Relaxed structures from a DFT study of a free-standing (100) film of 4 cation layers cut from θ (C2/m) Al2O3; indexed on a 11.8 × 2.9 × 5.6 Å cell, bare

They can include metastable forms, forms that only their symmetry keeps from distorting, and reference structures, such as a clean host or a free molecule. Many lattices were held, and may come from another functional. Learned potentials proposed many of the starting structures, and made any amorphous part.

A film (8 Al and 12 O atoms), relaxed in r2SCAN+rVV10:
20
Lattice="2.9037 0 0 0 5.6099 0 0 0 23.6" pbc="T T F"
O 1.453 1.46 7.006
O 1.453 3.901 7.027
Al 0.002 2.677 7.263
Al 1.453 5.491 7.837
O 0.001 5.506 8.848
O 0.001 2.656 9.08
Al 1.453 2.689 10.05
Al 0.001 5.429 10.726
O 1.453 4.251 10.828
O 1.453 1.137 10.92
O 0.001 5.594 12.68
O 0.001 2.481 12.772
Al 1.453 1.302 12.874
Al 0.001 4.042 13.55
O 1.453 4.075 14.52
O 1.453 1.225 14.752
Al 0.001 1.241 15.763
Al 1.453 4.054 16.337
O 0.001 2.83 16.573
O 0.001 5.271 16.594
